Relaxed structures from a DFT study of these cases:
- an O vacancy with added F near the interface of amorphous HfO2 on amorphous InGa3Zn2O8
- an O vacancy near the interface of amorphous HfO2 on amorphous InGa3Zn2O8

They can include metastable forms and reference structures, such as a clean host or a free molecule. Learned potentials proposed many of the starting structures, and made any amorphous part.

A periodic cell (FGa30Hf40In10O159Zn20, net moment 1 μB), relaxed in r2SCAN:
260
Lattice="11 0 0 0 11 0 0 0 25.96" pbc="T T T"
O 6.276 8.39 0.007
Ga 0.862 4.834 0.182
O 0.63 1.314 0.363
Ga 1.819 9.361 0.551
O 4.528 5.734 0.732
O 4.285 10.996 0.655
O 0.457 8.127 0.85
O 10.282 5.843 0.95
O 3.452 8.453 0.89
Zn 4.813 1.883 1.014
In 9.753 2.413 1.076
O 7.731 9.953 1.299
O 1.84 5.537 1.647
Zn 7.322 0.833 1.7
O 7.189 5.82 1.706
Zn 7.076 7.978 1.776
In 9.824 9.793 1.799
O 1.103 10.377 1.952
Ga 1.437 1.284 2.096
O 6.321 2.636 2.112
Zn 5.707 4.559 2.079
Ga 4.51 9.77 2.072
O 3.193 2.024 2.198
O 0.651 3.074 2.297
Ga 0.536 6.803 2.257
O 8.997 7.765 2.346
O 9.366 0.858 2.474
Ga 8.898 5.691 2.522
In 3.492 6.768 2.45
Zn 2.603 3.859 2.623
O 9.082 3.762 2.689
O 5.246 8.071 2.85
O 5.789 0.057 2.951
O 1.756 7.878 3.115
O 4.21 4.869 3.354
O 3.385 10.139 3.494
Zn 7.606 2.833 3.623
O 10.632 5.859 3.576
Zn 4.064 0.965 3.733
Ga 10.94 4.047 3.717
Ga 1.552 9.665 3.756
O 10.359 9.613 3.942
O 1.182 0.84 4.019
O 8.204 6.057 4.306
Ga 6.773 10.659 4.435
In 10.099 0.709 4.538
In 9.091 7.956 4.512
O 1.882 4.118 4.588
Ga 5.48 7.897 4.702
O 7.12 8.893 4.691
O 8.019 1.008 4.911
O 3.403 6.846 4.864
O 10.411 2.905 5.069
O 6.639 3.562 5.08
Ga 3.478 5.028 5.142
O 3.779 1.912 5.319
Ga 7.221 5.198 5.546
In 1.783 2.17 5.556
O 1.618 9.284 5.602
O 5.851 6.406 5.678
O 5.882 0.222 5.952
Ga 2.716 7.963 6.124
Zn 5.111 2.944 6.172
O 4.551 8.65 6.32
O 9.71 7.951 6.487
O 10.689 0.312 6.569
Zn 0.014 9.367 6.684
Ga 7.448 1.13 6.753
Ga 10.335 3.472 6.836
O 4.023 4.493 6.842
Ga 4.84 10.291 7.084
O 10.482 5.227 7.244
O 7.89 5.207 7.29
O 0.973 2.766 7.351
Zn 5.645 7.16 7.405
F 3.087 10.927 7.449
O 6.286 2.312 7.582
O 9.026 2.35 7.561
Ga 9.085 6.649 7.631
O 2.027 7.404 7.731
O 8.244 10.787 7.828
Ga 9.877 0.652 8.201
O 7.372 7.651 8.23
Zn 0.894 5.872 8.284
O 5.74 10.396 8.638
In 7.639 3.613 8.695
O 0.385 9.773 8.67
Ga 4.168 4.628 8.799
O 4.534 6.616 8.882
Ga 7.432 9.416 8.877
Zn 1.757 2.606 9.013
Ga 2.143 10.233 8.989
O 3.749 2.821 9.144
Zn 5.447 1.507 9.186
O 10.186 6.893 9.233
Ga 2.846 7.342 9.461
O 5.969 4.595 9.627
O 2.344 5.426 9.602
O 3.481 9.139 9.552
O 1.949 0.741 9.944
O 9.892 1.012 10.039
Ga 10.696 8.663 10.031
O 7.153 2.028 10.092
O 8.93 9.325 10.146
In 6.306 6.627 10.199
O 8.848 4.144 10.453
O 6.411 8.822 10.497
O 1.352 7.842 10.608
Ga 9.538 5.855 10.692
Ga 4.854 9.873 10.695
O 4.828 0.692 10.807
O 1.139 3.089 10.775
Ga 8.284 0.907 11.014
Zn 0.471 0.456 11.137
In 3.298 1.984 11.216
O 8.13 6.846 11.197
Ga 1.832 4.769 11.423
Zn 7.187 3.447 11.549
O 3.543 4.015 11.683
O 10.97 5.298 11.685
Ga 7.94 8.787 11.705
O 5.053 6.684 11.872
O 0.086 9.604 11.857
In 10.241 3.128 12.012
O 7.672 10.662 12.222
O 4.48 9.345 12.398
O 8.32 2.084 12.507
Ga 4.722 5.06 12.531
Ga 1.134 8.036 12.5
O 10.955 1.284 12.823
O 2.101 6.317 12.83
O 2.779 0.919 12.926
O 6.235 4.135 12.981
Zn 5.675 8.048 13.2
O 1.288 3.718 13.331
O 10.575 7.396 13.394
O 7.578 8.228 13.399
Zn 10.36 10.4 13.466
Zn 3.438 10.213 13.645
O 9.704 4.182 13.813
Hf 0.242 5.512 13.87
Hf 7.399 0.796 14.085
Hf 1.538 1.933 14.099
O 2.089 8.613 14.075
O 4.29 5.232 14.38
Zn 8.912 7.433 14.54
O 5.709 2.019 14.699
Hf 3.167 6.914 14.712
O 8.912 10.668 14.733
Hf 5.741 4.012 15.04
O 4.905 7.936 14.978
O 0.527 10.801 15.052
O 8.447 2.128 15.338
O 6.108 10.607 15.267
O 1.652 5.657 15.369
O 3.008 2.422 15.498
O 3.293 10.564 15.539
O 7.332 5.057 15.593
O 10.066 5.945 15.613
O 0.368 2.207 15.751
Hf 9.135 4.073 15.81
Hf 9.927 0.844 16.102
Hf 4.59 0.981 16.11
O 7.941 7.868 16.165
Hf 1.552 9.458 16.154
Hf 6.159 8.856 16.422
O 2.685 7.663 16.606
O 10.982 8.105 16.701
O 5.401 3.941 17.025
Hf 1.817 2.987 17.147
O 10.954 4.121 17.064
Hf 0.682 6.207 17.08
O 10.12 10.379 17.495
O 5.942 1.203 17.604
O 5.47 7.181 17.553
O 8.435 4.268 17.723
Hf 9.129 8.49 17.74
Hf 6.848 5.626 17.795
O 9.508 1.831 17.879
O 3.488 1.873 17.89
O 4.936 9.709 17.922
O 7.489 9.7 17.891
O 2.141 10.086 17.899
O 2.183 4.82 18.014
Hf 3.679 8.077 18.43
O 1.033 1.773 18.556
O 8.235 6.843 18.684
Hf 5.272 2.839 18.792
Hf 10.048 3.645 18.901
O 10.749 5.763 18.909
O 1.651 7.509 18.986
Hf 10.069 0.415 19.245
Hf 6.404 10.935 19.206
Hf 2.671 0.494 19.314
O 6.073 4.766 19.414
O 10.133 8.435 19.542
O 3.834 6.455 19.674
O 6.914 2.092 19.786
Hf 1.78 5.616 19.918
O 4.626 0.927 19.986
O 3.253 9.418 20.091
O 8.358 10.802 20.111
O 0.769 10.788 20.184
O 0.727 3.895 20.32
O 8.856 4.526 20.274
O 4.184 3.438 20.426
Hf 9.462 6.501 20.444
O 9.85 2.079 20.456
Hf 0.967 8.768 20.509
O 6.135 9.739 20.918
O 2.363 1.599 21.126
Hf 4.743 5.318 21.169
Hf 7.609 3.247 21.274
O 0.408 6.785 21.27
O 8.047 7.681 21.311
Hf 0.555 2.279 21.517
O 2.659 5.578 21.743
Hf 8.094 9.626 21.795
Hf 4.37 9.041 21.858
O 10.263 9.453 21.927
Hf 4.211 2.003 21.988
O 6.641 4.896 21.975
O 5.29 7.173 22.013
O 2.285 8.43 22.145
O 6.227 2.133 22.498
O 9.138 5.725 22.488
O 4.234 10.959 22.517
O 8.704 2.798 22.924
O 4.246 3.963 22.898
Hf 7.232 6.673 22.942
O 0.483 3.463 23.118
Hf 1.635 6.753 23.069
O 0.427 0.924 23.22
O 7.169 8.71 23.471
O 8.662 10.758 23.471
Hf 10.659 10.141 23.727
Hf 9.665 4.356 23.847
O 3.171 1.711 24.008
O 0.344 8.198 23.969
O 4.274 8.919 24.009
Hf 7.106 2.199 24.397
O 3.1 6.344 24.406
O 0.308 5.779 24.506
O 5.791 5.952 24.457
Hf 1.275 2.164 24.65
Hf 3.929 10.859 24.553
O 6.082 0.311 24.691
O 8.448 6.633 24.747
Hf 4.143 4.466 24.781
O 1.93 10.294 24.947
O 8.031 3.943 25.033
Hf 7.498 9.939 25.128
Hf 4.631 7.447 25.342
O 5.43 2.995 25.404
Hf 10.188 7.348 25.379
O 10.667 3.487 25.516
O 2.329 3.808 25.476
O 9.594 9.41 25.469
Zn 7.201 5.488 25.798
O 8.233 1.299 25.874

A periodic cell (FGa30Hf40In10O159Zn20, charge +1), relaxed in r2SCAN:
260
Lattice="11 0 0 0 11 0 0 0 25.96" pbc="T T T"
O 6.237 8.401 0.004
Ga 0.827 4.853 0.175
O 0.574 1.315 0.351
O 4.284 0.003 0.65
Ga 1.776 9.352 0.556
O 4.475 5.749 0.757
O 0.456 8.085 0.827
O 3.416 8.458 0.914
Zn 4.765 1.895 0.993
O 10.231 5.843 0.959
In 9.707 2.43 1.07
O 7.668 9.977 1.301
Zn 7.261 0.858 1.685
O 1.784 5.53 1.671
O 7.142 5.821 1.691
Zn 7.043 7.98 1.751
In 9.755 9.822 1.784
O 0.99 10.372 1.93
Ga 1.371 1.273 2.078
O 6.271 2.634 2.119
Zn 5.651 4.567 2.06
Ga 4.468 9.769 2.062
O 3.125 2.02 2.167
O 0.578 3.054 2.302
Ga 0.477 6.801 2.263
O 8.961 7.78 2.333
O 9.294 0.883 2.482
Ga 8.839 5.71 2.518
In 3.439 6.763 2.49
Zn 2.539 3.852 2.581
O 9.027 3.782 2.704
O 5.222 8.072 2.851
O 5.728 0.072 2.976
O 1.687 7.891 3.121
O 4.154 4.814 3.343
O 3.275 10.194 3.397
Zn 7.537 2.9 3.629
O 10.559 5.863 3.595
Zn 3.996 0.98 3.693
Ga 10.869 4.043 3.71
Ga 1.471 9.681 3.735
O 10.279 9.633 3.927
O 1.11 0.826 4.016
O 8.073 6.125 4.278
Ga 6.745 10.741 4.439
In 10.036 0.712 4.529
In 9.065 7.968 4.506
O 1.805 4.066 4.574
Ga 5.535 7.956 4.676
O 7.137 8.988 4.702
O 3.268 6.729 4.824
O 7.984 1.08 4.936
O 6.519 3.663 5.033
O 10.355 2.897 5.073
Ga 3.396 4.953 5.12
O 3.719 1.883 5.314
In 1.726 2.152 5.533
Ga 7.125 5.276 5.567
O 1.521 9.283 5.574
O 5.856 6.582 5.828
O 4.337 8.818 5.872
O 5.864 0.348 5.964
Ga 2.644 7.944 6.006
Zn 5.076 2.918 6.131
O 9.679 7.92 6.488
O 10.515 0.23 6.572
Zn 10.985 9.332 6.719
Ga 7.447 1.164 6.785
Ga 10.298 3.468 6.831
O 3.978 4.459 6.81
Ga 4.801 10.248 6.882
O 8.035 5.076 7.174
O 10.581 5.202 7.24
O 0.888 2.629 7.35
Zn 5.681 7.49 7.498
F 3.161 10.926 7.5
O 8.999 2.34 7.578
O 6.282 2.371 7.569
Ga 9.154 6.56 7.624
O 2.078 7.429 7.694
O 8.113 10.86 7.991
O 5.784 9.398 8.099
Ga 9.826 0.655 8.22
Zn 0.948 5.903 8.293
O 7.551 7.418 8.368
In 7.655 3.649 8.707
Ga 4.172 4.709 8.736
O 0.45 9.754 8.672
Ga 7.534 9.257 8.836
O 4.563 6.655 8.87
Zn 1.73 2.653 8.99
Ga 2.194 10.252 9.026
O 3.717 2.903 9.127
Zn 5.397 1.786 9.171
O 10.269 6.851 9.233
Ga 2.883 7.357 9.437
O 5.963 4.615 9.55
O 2.39 5.44 9.588
O 3.48 9.138 9.648
O 1.913 0.777 9.922
O 9.877 1.019 10.038
Ga 10.762 8.631 10.023
O 7.106 2.099 10.142
O 9.004 9.277 10.13
In 6.363 6.609 10.19
O 4.728 0.575 10.427
O 8.868 4.17 10.436
O 6.477 8.862 10.471
O 1.388 7.806 10.61
Ga 9.579 5.869 10.709
Ga 4.884 9.799 10.747
O 1.17 3.116 10.764
Ga 8.264 0.947 10.999
Zn 0.452 0.43 11.115
In 3.305 1.962 11.164
O 8.167 6.841 11.241
Ga 1.88 4.782 11.424
Zn 7.307 3.51 11.623
O 3.581 3.993 11.682
O 0.004 5.287 11.695
Ga 7.992 8.806 11.7
O 0.125 9.587 11.846
O 5.105 6.703 11.864
In 10.32 3.116 12.046
O 7.68 10.686 12.196
O 8.399 2.091 12.5
Ga 4.747 5.07 12.518
Ga 1.175 8.019 12.498
O 4.655 9.432 12.482
O 0.043 1.263 12.816
O 2.141 6.296 12.819
O 2.904 0.93 12.902
O 6.259 4.157 12.991
Zn 5.761 8.018 13.237
O 1.31 3.692 13.339
O 10.628 7.392 13.401
O 7.653 8.27 13.403
Zn 10.417 10.385 13.466
Zn 3.483 10.2 13.68
O 9.724 4.185 13.812
Hf 0.272 5.501 13.877
O 2.152 8.612 14.042
Hf 7.44 0.781 14.097
Hf 1.629 1.911 14.102
O 4.304 5.24 14.362
Zn 8.962 7.449 14.554
O 5.765 2.018 14.698
Hf 3.197 6.916 14.723
O 8.963 10.665 14.724
O 4.941 7.929 14.983
O 0.571 10.781 15.037
Hf 5.729 4.007 15.053
O 8.501 2.122 15.33
O 6.148 10.606 15.278
O 1.675 5.663 15.372
O 3.089 2.461 15.481
O 7.323 5.052 15.597
O 10.076 5.948 15.607
O 3.305 10.588 15.553
O 0.463 2.171 15.754
Hf 9.126 4.085 15.808
Hf 9.98 0.846 16.097
Hf 4.629 0.987 16.112
O 7.959 7.871 16.164
Hf 1.569 9.451 16.175
Hf 6.18 8.854 16.443
O 2.715 7.677 16.605
O 0 8.098 16.698
O 5.403 3.947 17.038
O 10.959 4.108 17.042
Hf 1.852 2.995 17.143
Hf 0.684 6.194 17.083
O 10.148 10.375 17.485
O 5.963 1.208 17.611
O 5.484 7.18 17.565
O 8.443 4.264 17.725
Hf 9.143 8.489 17.741
Hf 6.851 5.619 17.811
O 9.536 1.824 17.869
O 3.506 1.865 17.877
O 4.95 9.71 17.933
O 7.507 9.699 17.9
O 2.148 10.088 17.907
O 2.183 4.829 18.014
Hf 3.689 8.077 18.445
O 1.063 1.8 18.56
O 8.241 6.843 18.687
Hf 5.276 2.837 18.804
Hf 10.064 3.641 18.896
O 10.75 5.761 18.904
O 1.656 7.514 18.99
Hf 10.06 0.406 19.246
Hf 6.403 10.934 19.213
Hf 2.673 0.507 19.314
O 6.093 4.753 19.435
O 10.134 8.442 19.544
O 3.836 6.444 19.672
O 6.916 2.091 19.794
Hf 1.777 5.622 19.924
O 4.625 0.935 19.988
O 3.254 9.417 20.098
O 8.351 10.806 20.115
O 0.768 10.793 20.174
O 0.729 3.902 20.328
O 8.87 4.523 20.279
O 9.862 2.074 20.442
O 4.175 3.444 20.427
Hf 9.455 6.504 20.448
Hf 0.966 8.777 20.51
O 6.125 9.745 20.922
O 2.359 1.596 21.13
Hf 4.728 5.323 21.182
Hf 7.59 3.271 21.267
O 0.398 6.792 21.269
O 8.043 7.688 21.32
Hf 0.554 2.278 21.514
O 2.65 5.599 21.752
Hf 8.084 9.634 21.799
Hf 4.362 9.05 21.867
O 10.253 9.477 21.926
Hf 4.199 2.009 21.994
O 6.623 4.909 21.992
O 5.274 7.181 22.016
O 2.267 8.445 22.155
O 6.209 2.149 22.497
O 9.119 5.736 22.5
O 4.223 10.967 22.525
O 8.687 2.798 22.911
O 4.218 3.967 22.902
Hf 7.209 6.69 22.947
O 0.472 3.466 23.119
Hf 1.609 6.771 23.072
O 0.418 0.93 23.22
O 7.13 8.731 23.463
O 8.646 10.76 23.484
Hf 10.639 10.155 23.733
Hf 9.653 4.348 23.831
O 3.151 1.72 24.023
O 0.304 8.208 23.966
O 4.243 8.921 24.019
Hf 7.081 2.214 24.39
O 3.063 6.349 24.419
O 0.276 5.79 24.509
O 5.747 5.957 24.47
Hf 3.902 10.862 24.556
O 6.062 0.328 24.688
Hf 1.251 2.175 24.653
Hf 4.11 4.476 24.78
O 8.396 6.676 24.757
O 8.014 3.956 25.02
O 1.907 10.299 24.964
Hf 7.463 9.946 25.121
O 5.407 3.015 25.414
Hf 10.152 7.357 25.378
Hf 4.589 7.451 25.358
O 10.64 3.499 25.517
O 2.3 3.817 25.495
O 9.569 9.425 25.496
Zn 7.175 5.492 25.784
O 8.201 1.323 25.881

A periodic cell (FGa30Hf40In10O159Zn20, charge +1), relaxed in r2SCAN:
260
Lattice="11 0 0 0 11 0 0 0 25.96" pbc="T T T"
O 6.247 8.413 0.029
Ga 0.866 4.842 0.169
O 0.632 1.319 0.385
Ga 1.81 9.373 0.557
O 4.287 0.002 0.672
O 4.525 5.742 0.75
O 0.43 8.156 0.877
O 3.44 8.457 0.902
Zn 4.809 1.889 1.012
O 10.279 5.852 0.955
In 9.768 2.414 1.085
O 7.738 9.956 1.306
O 1.834 5.54 1.646
Zn 7.318 0.834 1.692
O 7.19 5.817 1.707
Zn 7.073 7.979 1.771
In 9.825 9.793 1.8
O 1.111 10.382 1.975
Ga 1.442 1.287 2.11
O 6.312 2.639 2.128
Zn 5.698 4.563 2.055
Ga 4.511 9.768 2.074
O 3.196 2.029 2.214
O 0.655 3.073 2.321
Ga 0.533 6.806 2.259
In 3.49 6.77 2.443
O 8.982 7.765 2.364
O 9.37 0.862 2.488
Ga 8.896 5.698 2.52
Zn 2.597 3.868 2.622
O 9.085 3.766 2.699
O 5.244 8.07 2.86
O 5.797 0.057 2.959
O 1.757 7.87 3.127
O 4.211 4.87 3.359
O 3.398 10.137 3.51
Zn 7.598 2.849 3.617
O 10.63 5.865 3.581
Zn 4.072 0.966 3.736
Ga 10.924 4.053 3.718
Ga 1.565 9.66 3.76
O 1.184 0.841 4.038
O 10.346 9.611 3.951
O 8.207 6.047 4.315
Ga 6.771 10.649 4.441
In 10.1 0.707 4.54
In 9.082 7.952 4.515
O 1.884 4.138 4.601
Ga 5.468 7.882 4.707
O 7.11 8.885 4.711
O 8.021 0.989 4.923
O 3.425 6.856 4.868
O 10.417 2.905 5.075
O 6.658 3.547 5.104
Ga 3.486 5.035 5.139
O 3.78 1.922 5.319
In 1.787 2.194 5.542
Ga 7.226 5.192 5.554
O 1.617 9.278 5.605
O 5.857 6.397 5.686
O 5.872 0.221 5.952
Ga 2.719 7.962 6.126
Zn 5.112 2.942 6.18
O 4.553 8.643 6.329
O 9.712 7.935 6.485
O 10.672 0.294 6.569
Zn 0.012 9.356 6.682
Ga 7.442 1.122 6.753
Ga 10.339 3.461 6.843
O 4.027 4.495 6.838
Ga 4.846 10.282 7.089
O 0.971 2.735 7.349
O 7.901 5.198 7.295
O 10.489 5.21 7.262
Zn 5.65 7.15 7.41
F 3.094 10.91 7.448
O 6.287 2.304 7.586
O 9.023 2.344 7.558
Ga 9.087 6.643 7.638
O 2.031 7.394 7.726
O 8.235 10.779 7.824
Ga 9.866 0.643 8.195
O 7.377 7.645 8.224
Zn 0.892 5.872 8.3
O 5.744 10.389 8.638
In 7.64 3.604 8.7
O 0.394 9.757 8.664
Ga 4.168 4.63 8.8
O 4.534 6.617 8.882
Ga 7.432 9.407 8.879
Zn 1.765 2.608 9.008
Ga 2.146 10.226 8.992
O 3.752 2.824 9.134
Zn 5.447 1.513 9.192
O 10.186 6.889 9.234
Ga 2.847 7.338 9.461
O 3.483 9.132 9.548
O 5.97 4.6 9.602
O 2.349 5.421 9.599
O 1.945 0.739 9.929
O 9.895 0.997 10.023
Ga 10.699 8.662 10.035
O 7.154 2.027 10.097
O 8.931 9.316 10.138
In 6.301 6.62 10.208
O 8.847 4.143 10.443
O 6.412 8.815 10.491
O 1.353 7.832 10.602
Ga 9.539 5.849 10.697
Ga 4.856 9.869 10.696
O 4.811 0.688 10.792
O 1.149 3.086 10.767
Ga 8.295 0.908 11.014
Zn 0.476 0.45 11.13
In 3.287 1.982 11.22
O 8.129 6.843 11.187
Ga 1.837 4.762 11.434
Zn 7.208 3.444 11.565
O 3.552 4.012 11.672
O 10.97 5.286 11.681
Ga 7.941 8.787 11.703
O 0.085 9.593 11.846
O 5.047 6.678 11.871
In 10.256 3.128 12.031
O 7.673 10.66 12.211
O 4.49 9.344 12.397
O 8.339 2.081 12.501
Ga 4.721 5.054 12.54
Ga 1.136 8.023 12.5
O 10.957 1.271 12.806
O 2.102 6.302 12.824
O 2.771 0.903 12.916
O 6.242 4.138 12.978
Zn 5.679 8.042 13.204
O 1.279 3.7 13.322
O 10.573 7.383 13.383
O 7.583 8.22 13.393
Zn 10.369 10.396 13.464
Zn 3.441 10.204 13.646
O 9.7 4.185 13.816
Hf 0.245 5.505 13.877
Hf 7.399 0.79 14.09
Hf 1.534 1.91 14.108
O 2.089 8.603 14.067
O 4.296 5.227 14.385
Zn 8.91 7.417 14.544
O 5.707 2.017 14.7
Hf 3.171 6.911 14.719
O 8.921 10.665 14.727
Hf 5.756 4.011 15.046
O 4.909 7.932 14.978
O 0.546 10.822 15.044
O 8.438 2.123 15.338
O 6.115 10.604 15.264
O 1.657 5.651 15.372
O 2.996 2.404 15.497
O 3.298 10.554 15.538
O 7.347 5.051 15.598
O 10.074 5.939 15.617
O 0.342 2.233 15.739
Hf 9.149 4.061 15.824
Hf 9.927 0.847 16.101
Hf 4.592 0.975 16.112
O 7.944 7.86 16.168
Hf 1.551 9.461 16.16
Hf 6.164 8.854 16.425
O 2.687 7.665 16.605
O 10.986 8.103 16.698
O 5.405 3.95 17.026
Hf 1.816 2.991 17.148
O 10.961 4.126 17.08
Hf 0.688 6.207 17.087
O 10.137 10.379 17.488
O 5.947 1.21 17.602
O 5.474 7.185 17.557
O 8.443 4.272 17.734
Hf 9.134 8.491 17.74
Hf 6.856 5.63 17.798
O 9.511 1.834 17.877
O 3.493 1.877 17.889
O 4.94 9.717 17.917
O 7.498 9.706 17.884
O 2.146 10.084 17.901
O 2.19 4.821 18.019
Hf 3.683 8.081 18.432
O 1.038 1.773 18.55
O 8.241 6.848 18.692
Hf 5.275 2.844 18.791
Hf 10.053 3.648 18.913
O 10.755 5.767 18.92
O 1.655 7.511 18.989
Hf 10.072 0.416 19.242
Hf 6.408 10.939 19.201
Hf 2.679 0.496 19.313
O 6.084 4.768 19.419
O 10.137 8.441 19.543
O 3.839 6.458 19.675
O 6.916 2.097 19.789
Hf 1.785 5.617 19.924
O 4.632 0.931 19.986
O 3.259 9.422 20.092
O 8.36 10.805 20.109
O 0.772 10.794 20.186
O 0.737 3.892 20.329
O 8.87 4.532 20.298
O 4.19 3.442 20.429
O 9.862 2.077 20.452
Hf 9.464 6.51 20.453
Hf 0.97 8.773 20.509
O 6.134 9.74 20.908
O 2.373 1.592 21.129
Hf 4.747 5.325 21.169
Hf 7.602 3.256 21.275
O 0.409 6.791 21.279
O 8.05 7.686 21.325
Hf 0.567 2.269 21.516
O 2.665 5.589 21.75
Hf 8.086 9.634 21.794
Hf 4.375 9.047 21.859
O 10.258 9.456 21.93
Hf 4.219 2.005 21.987
O 6.642 4.907 21.983
O 5.286 7.178 22.021
O 2.286 8.44 22.148
O 6.231 2.142 22.511
O 9.136 5.741 22.525
O 4.253 10.964 22.527
O 8.713 2.787 22.916
O 4.246 3.964 22.901
Hf 7.226 6.685 22.953
O 0.505 3.453 23.123
Hf 1.636 6.766 23.07
O 0.431 0.924 23.228
O 7.129 8.732 23.463
O 8.654 10.759 23.477
Hf 10.652 10.146 23.726
Hf 9.689 4.332 23.825
O 3.183 1.715 24.019
O 0.354 8.212 23.986
O 4.259 8.922 24.017
Hf 7.113 2.214 24.403
O 3.09 6.341 24.422
O 0.301 5.786 24.508
O 5.782 5.96 24.47
Hf 3.942 10.864 24.56
O 6.093 0.324 24.718
Hf 1.286 2.153 24.66
Hf 4.141 4.468 24.776
O 8.412 6.73 24.779
O 8.038 3.975 25.005
O 1.938 10.32 24.967
Hf 7.495 9.928 25.124
Hf 4.619 7.452 25.342
O 5.437 3.011 25.423
Hf 10.184 7.357 25.381
O 10.672 3.489 25.521
O 2.333 3.804 25.488
O 9.596 9.43 25.479
Zn 7.215 5.508 25.792
O 8.238 1.34 25.899
